Relaxed structures: P-31m BaSb2O6(10-11) on R-3m KNdS2(0001)

3 cells of BaSb2O6(10-11) on 8 of KNdS2(0001), with [01-1-1] along [1-540]; the film is strained by +4.7% and −2.0% in the plane and −1.4% along its normal. The learned potential PET-MAD placed the film on the substrate, for up to three pairs of terminations. DFT then relaxed up to 6 Å on each side of the interface, with the rest of the substrate held and the rest of the film rigid, and the same atoms of each slab alone.

The interface (18 Ba, 24 K, 24 Nd, 108 O, 48 S and 36 Sb atoms), relaxed in r2SCAN+rVV10:
258
Lattice="-10.4303 3.6132 0 -2.0861 -10.8394 0 0 0 57.6" pbc="T T F"
K -8.374 -7.243 6.768
K -10.46 -3.63 6.768
K -2.116 -3.63 6.768
K -4.202 -0.017 6.768
S -6.285 -8.444 8.544
S -8.372 -4.831 8.544
S -10.458 -1.218 8.544
S -2.113 -1.218 8.544
S -2.07 -8.419 8.608
S -4.156 -4.806 8.608
S -6.242 -1.193 8.608
S -8.328 2.42 8.608
Nd -4.16 -9.627 10.121
Nd -6.245 -6.014 10.121
Nd -8.332 -2.401 10.121
Nd -10.418 1.213 10.121
Nd -10.447 -6.029 10.202
Nd -2.103 -6.029 10.202
Nd -4.189 -2.416 10.202
Nd -6.275 1.197 10.202
S -8.323 -7.211 11.753
S -4.196 -7.239 11.75
S -10.409 -3.598 11.753
S -6.282 -3.626 11.75
S -2.064 -3.598 11.753
S -8.368 -0.013 11.75
S -4.151 0.015 11.753
S -0.024 -0.013 11.75
K -6.258 -8.431 13.826
K -2.086 -8.431 13.826
K -8.344 -4.817 13.826
K -4.172 -4.818 13.826
K -10.43 -1.204 13.826
K -6.258 -1.204 13.826
K -2.086 -1.204 13.826
K -8.344 2.409 13.826
S -4.172 -9.635 15.933
S -10.43 -6.022 15.933
S -6.258 -6.022 15.933
S -2.086 -6.022 15.933
S -8.344 -2.409 15.933
S -4.172 -2.409 15.933
S -10.43 1.204 15.933
S -6.258 1.204 15.933
Nd -8.344 -7.226 17.471
Nd -4.172 -7.226 17.471
Nd -10.43 -3.613 17.471
Nd -6.258 -3.613 17.471
Nd -2.086 -3.613 17.471
Nd -8.344 0 17.471
Nd -4.172 0 17.471
Nd 0 0 17.471
S -6.258 -8.431 19.008
S -2.086 -8.431 19.008
S -8.344 -4.817 19.008
S -4.172 -4.818 19.008
S -10.43 -1.204 19.008
S -6.258 -1.204 19.008
S -2.086 -1.204 19.008
S -8.344 2.409 19.008
K -4.172 -9.635 21.115
K -10.43 -6.022 21.115
K -6.258 -6.022 21.115
K -2.086 -6.022 21.115
K -8.344 -2.409 21.115
K -4.172 -2.409 21.115
K -10.43 1.204 21.115
K -6.258 1.204 21.115
S -8.386 -7.254 23.215
S -4.138 -7.227 23.226
S -10.47 -3.622 23.232
S -6.244 -3.609 23.204
S -2.097 -3.624 23.217
S -8.354 0.015 23.239
S -4.19 -0.019 23.199
S -12.499 -7.215 23.256
Nd -6.247 -8.434 24.718
Nd -8.337 -4.816 24.722
Nd -2.108 -8.446 24.849
Nd -4.187 -4.829 24.787
Nd -10.434 -1.196 24.784
Nd -6.292 -1.217 24.785
Nd -2.079 -1.201 24.758
Nd -8.382 2.383 24.85
S -6.27 -6.031 26.224
S -4.223 -9.649 26.282
S -10.385 -6.022 26.323
S -8.362 -2.44 26.258
S -4.19 -2.397 26.274
S -10.497 1.176 26.324
S -6.224 1.199 26.295
S -2.086 -6 26.353
K -8.189 -7.245 28.131
K -10.393 -3.622 28.188
K -4.154 -0.055 28.21
K -2.329 -3.565 28.301
O -2.75 -1.489 30.284
O -7.273 -7.649 30.71
O -10.011 -2.753 30.784
O -11.695 -5.144 30.919
O -4.084 -4 30.889
O -6.918 0.835 30.965
Sb -4.03 -2.074 31.487
Sb -8.845 -8.104 31.61
Sb -11.611 -3.259 31.614
O -6.009 -1.94 31.623
O -8.759 2.881 31.646
O -3.182 -6.745 31.669
Ba -4.957 -8.793 31.927
Ba -7.741 -3.994 31.955
Ba -10.29 0.669 31.977
O -1.498 -4.997 32.344
O -4.285 -0.222 32.331
O -9.146 -6.238 32.358
Sb -11.149 -6.149 32.533
Sb -3.495 -4.924 32.529
Sb -6.262 -0.139 32.551
O -2.64 -10.127 33.004
O -5.412 -5.301 33.013
O -8.184 -0.53 33.025
O -3.354 -2.951 33.108
O -11.042 -4.212 33.225
O -6.162 1.8 33.223
O -5.194 -7.832 34.379
O -10.954 -6.773 34.418
O -3.299 -5.507 34.429
O -7.993 -3.025 34.389
O -6.078 -0.759 34.431
O -10.756 1.785 34.372
Sb -2.423 -10.703 34.918
Sb -5.196 -5.873 34.926
Sb -7.979 -1.07 34.942
O -7.171 -5.747 35.216
O -9.957 -0.928 35.204
O -2.31 0.272 35.214
Ba -3.847 -1.888 35.541
Ba -8.74 -7.892 35.576
Ba -11.528 -3.084 35.581
O -2.614 -8.877 35.774
O -5.396 -4.046 35.776
O -8.173 0.758 35.775
Sb -4.591 -8.737 36.072
Sb -7.373 -3.92 36.072
Sb -10.154 0.898 36.072
O -6.489 -9.101 36.585
O -4.571 -6.783 36.606
O -9.271 -4.284 36.585
O -1.622 -3.079 36.585
O -7.352 -1.965 36.606
O -10.133 2.852 36.606
O -9.053 -6.83 37.945
O -1.405 -5.626 37.945
O -4.186 -0.808 37.945
O -4.346 -9.328 37.967
O -7.128 -4.511 37.967
O -9.909 0.307 37.967
Sb -9.027 -4.877 38.478
Sb -1.378 -3.672 38.478
Sb -4.16 1.145 38.478
O -11.007 -4.745 38.766
O -3.358 -3.541 38.766
O -6.14 1.277 38.766
Ba -2.119 -10.522 39.048
Ba -4.9 -5.705 39.048
Ba -7.681 -0.887 39.048
O -6.441 -7.867 39.329
O -9.223 -3.05 39.329
O -1.574 -1.845 39.329
Sb -8.421 -7.737 39.617
Sb -11.202 -2.919 39.617
Sb -3.553 -1.715 39.617
O -2.67 -6.896 40.13
O -5.451 -2.079 40.13
O -8.233 2.739 40.13
O -8.4 -5.782 40.151
O -11.182 -0.965 40.151
O -3.533 0.24 40.151
O -2.453 -9.443 41.49
O -8.176 -8.328 41.512
O -5.234 -4.625 41.49
O -10.957 -3.51 41.512
O -3.308 -2.306 41.512
O -8.016 0.192 41.49
Sb -2.426 -7.489 42.023
Sb -5.208 -2.671 42.023
Sb -7.989 2.146 42.023
O -4.407 -7.357 42.311
O -7.188 -2.54 42.311
O -9.97 2.278 42.311
Ba -8.73 -4.704 42.593
Ba -1.081 -3.5 42.593
Ba -3.862 1.318 42.593
O -10.271 -6.867 42.874
O -2.622 -5.662 42.874
O -5.403 -0.845 42.874
Sb -12.251 -6.736 43.162
Sb -4.602 -5.532 43.162
Sb -7.383 -0.714 43.162
O -1.8 -8.395 43.696
O -6.5 -5.896 43.675
O -4.581 -3.577 43.696
O -9.281 -1.078 43.675
O -1.632 0.126 43.675
O -7.362 1.24 43.696
O -6.282 -8.442 45.035
O -9.064 -3.625 45.035
O -1.415 -2.42 45.035
O -12.006 -7.327 45.057
O -4.357 -6.123 45.057
O -7.138 -1.305 45.057
Sb -6.256 -6.488 45.568
Sb -9.037 -1.671 45.568
Sb -1.389 -0.466 45.568
O -8.236 -6.357 45.856
O -11.018 -1.539 45.856
O -3.369 -0.335 45.856
Ba -2.104 -7.335 46.083
Ba -4.885 -2.517 46.083
Ba -7.667 2.3 46.083
O -3.678 -9.47 46.413
O -6.459 -4.652 46.413
O -9.24 0.165 46.413
Sb -5.65 -9.345 46.723
Sb -8.431 -4.528 46.723
Sb -0.782 -3.323 46.723
O -10.331 -4.841 47.22
O -2.683 -3.636 47.22
O -5.464 1.181 47.22
O -5.65 -7.38 47.264
O -8.432 -2.563 47.264
O -0.783 -1.358 47.264
O -10.208 -7.4 48.407
O -2.56 -6.195 48.407
O -5.341 -1.378 48.407
O -8.221 -5.092 48.638
O -11.002 -0.275 48.638
O -3.353 0.93 48.638
Sb -10.139 -5.479 49.11
Sb -2.49 -4.275 49.11
Sb -5.272 0.543 49.11
O -12.141 -5.412 49.261
O -4.492 -4.207 49.261
O -7.273 0.61 49.261
Ba -5.902 -6.423 49.738
Ba -8.684 -1.605 49.738
Ba -1.035 -0.401 49.738
O -7.697 -8.501 50.031
Sb -2.051 -7.169 50.036
O -10.479 -3.683 50.031
O -2.83 -2.479 50.031
Sb -4.832 -2.351 50.036
Sb -7.614 2.466 50.036
O -9.569 -6.48 50.717
O -1.92 -5.276 50.717
O -4.702 -0.458 50.717
O -3.686 -7.668 50.775
O -6.467 -2.851 50.775
O -9.248 1.967 50.775

The strained slab of P-31m BaSb2O6(10-11) alone (18 Ba, 108 O and 36 Sb atoms), relaxed in r2SCAN+rVV10:
162
Lattice="-10.4303 3.6132 0 -2.0861 -10.8394 0 0 0 33.6" pbc="T T F"
O -7.196 -7.568 6.861
O -11.74 -5.127 6.928
O -4.092 -3.922 6.928
O -9.977 -2.752 6.862
O -2.328 -1.547 6.861
O -6.872 0.895 6.928
Sb -8.824 -8.055 7.606
O -3.174 -6.712 7.596
Sb -11.605 -3.237 7.606
Sb -3.957 -2.033 7.606
O -5.956 -1.894 7.596
O -8.737 2.923 7.596
Ba -4.961 -8.784 7.89
Ba -7.741 -3.968 7.89
Ba -10.523 0.851 7.89
O -9.162 -6.194 8.37
O -1.513 -4.99 8.369
O -4.294 -0.172 8.369
Sb -11.157 -6.128 8.524
Sb -3.508 -4.923 8.523
Sb -6.289 -0.105 8.524
O -2.64 -10.142 8.99
O -5.421 -5.324 8.989
O -8.203 -0.506 8.99
O -11.101 -4.208 9.231
O -3.451 -3.003 9.231
O -6.232 1.815 9.231
O -5.218 -7.837 10.37
O -10.965 -6.768 10.406
O -3.316 -5.564 10.406
O -8 -3.02 10.37
O -0.351 -1.815 10.37
O -6.097 -0.746 10.406
Sb -2.433 -10.693 10.904
Sb -5.214 -5.875 10.904
Sb -7.995 -1.058 10.904
O -7.183 -5.743 11.21
O -9.965 -0.925 11.21
O -2.316 0.279 11.21
Ba -8.758 -7.881 11.553
Ba -11.539 -3.063 11.553
Ba -3.89 -1.859 11.553
O -2.624 -8.867 11.761
O -5.405 -4.049 11.761
O -8.187 0.768 11.761
Sb -4.601 -8.726 12.057
Sb -7.383 -3.909 12.057
Sb -10.164 0.909 12.057
O -6.499 -9.09 12.57
O -4.581 -6.772 12.591
O -9.281 -4.273 12.57
O -1.632 -3.068 12.57
O -7.362 -1.954 12.591
O -10.143 2.863 12.591
O -9.063 -6.819 13.929
O -1.415 -5.615 13.929
O -4.196 -0.798 13.929
O -4.356 -9.317 13.952
O -7.138 -4.5 13.952
O -9.919 0.318 13.952
Sb -9.037 -4.865 14.463
Sb -1.388 -3.661 14.463
Sb -4.17 1.156 14.463
O -11.017 -4.734 14.751
O -3.368 -3.53 14.751
O -6.15 1.288 14.751
Ba -2.129 -10.511 15.033
Ba -4.91 -5.694 15.033
Ba -7.691 -0.876 15.033
O -6.451 -7.856 15.314
O -9.233 -3.039 15.314
O -1.584 -1.834 15.314
Sb -8.431 -7.726 15.602
Sb -11.212 -2.908 15.602
Sb -3.563 -1.704 15.602
O -2.68 -6.885 16.115
O -8.41 -5.771 16.136
O -5.462 -2.068 16.115
O -11.192 -0.954 16.136
O -3.543 0.251 16.136
O -8.243 2.75 16.115
O -2.463 -9.432 17.475
O -8.186 -8.317 17.497
O -5.244 -4.614 17.475
O -10.967 -3.499 17.497
O -3.318 -2.295 17.497
O -8.026 0.203 17.475
Sb -2.436 -7.478 18.008
Sb -5.218 -2.66 18.008
Sb -7.999 2.157 18.008
O -4.417 -7.346 18.296
O -7.198 -2.529 18.296
O -9.979 2.289 18.296
Ba -8.74 -4.693 18.578
Ba -1.091 -3.489 18.578
Ba -3.872 1.329 18.578
O -10.281 -6.856 18.859
O -2.632 -5.651 18.859
O -5.413 -0.834 18.859
Sb -12.261 -6.725 19.147
Sb -4.612 -5.521 19.147
Sb -7.393 -0.703 19.147
O -1.81 -8.384 19.681
O -6.51 -5.885 19.66
O -4.591 -3.566 19.681
O -9.291 -1.067 19.66
O -1.642 0.137 19.66
O -7.372 1.251 19.681
O -6.292 -8.431 21.02
O -12.016 -7.316 21.042
O -4.367 -6.112 21.042
O -9.074 -3.614 21.02
O -1.425 -2.409 21.02
O -7.148 -1.294 21.042
Sb -6.266 -6.477 21.553
Sb -9.047 -1.66 21.553
Sb -1.398 -0.455 21.553
O -8.246 -6.346 21.841
O -11.028 -1.528 21.841
O -3.379 -0.324 21.841
Ba -2.114 -7.324 22.067
Ba -4.895 -2.506 22.067
Ba -7.677 2.311 22.067
O -3.688 -9.459 22.398
O -6.469 -4.641 22.398
O -9.25 0.176 22.398
Sb -5.66 -9.334 22.708
Sb -8.441 -4.517 22.708
Sb -0.792 -3.312 22.708
O -5.66 -7.369 23.248
O -10.341 -4.83 23.204
O -2.692 -3.626 23.204
O -8.442 -2.552 23.248
O -0.793 -1.347 23.248
O -5.474 1.192 23.204
O -10.218 -7.389 24.392
O -2.57 -6.184 24.392
O -5.351 -1.367 24.392
O -8.231 -5.081 24.623
O -11.012 -0.264 24.623
O -3.363 0.941 24.623
Sb -10.149 -5.468 25.095
Sb -2.5 -4.264 25.095
Sb -5.282 0.554 25.095
O -12.151 -5.401 25.246
O -4.502 -4.196 25.246
O -7.283 0.621 25.246
Ba -5.912 -6.412 25.723
Ba -8.694 -1.594 25.723
Ba -1.045 -0.39 25.723
O -7.707 -8.49 26.016
Sb -2.061 -7.158 26.021
O -10.489 -3.672 26.016
O -2.84 -2.468 26.016
Sb -4.842 -2.34 26.021
Sb -7.624 2.477 26.021
O -9.579 -6.469 26.701
O -1.93 -5.265 26.701
O -4.712 -0.447 26.701
O -3.696 -7.657 26.76
O -6.477 -2.84 26.76
O -9.258 1.978 26.76
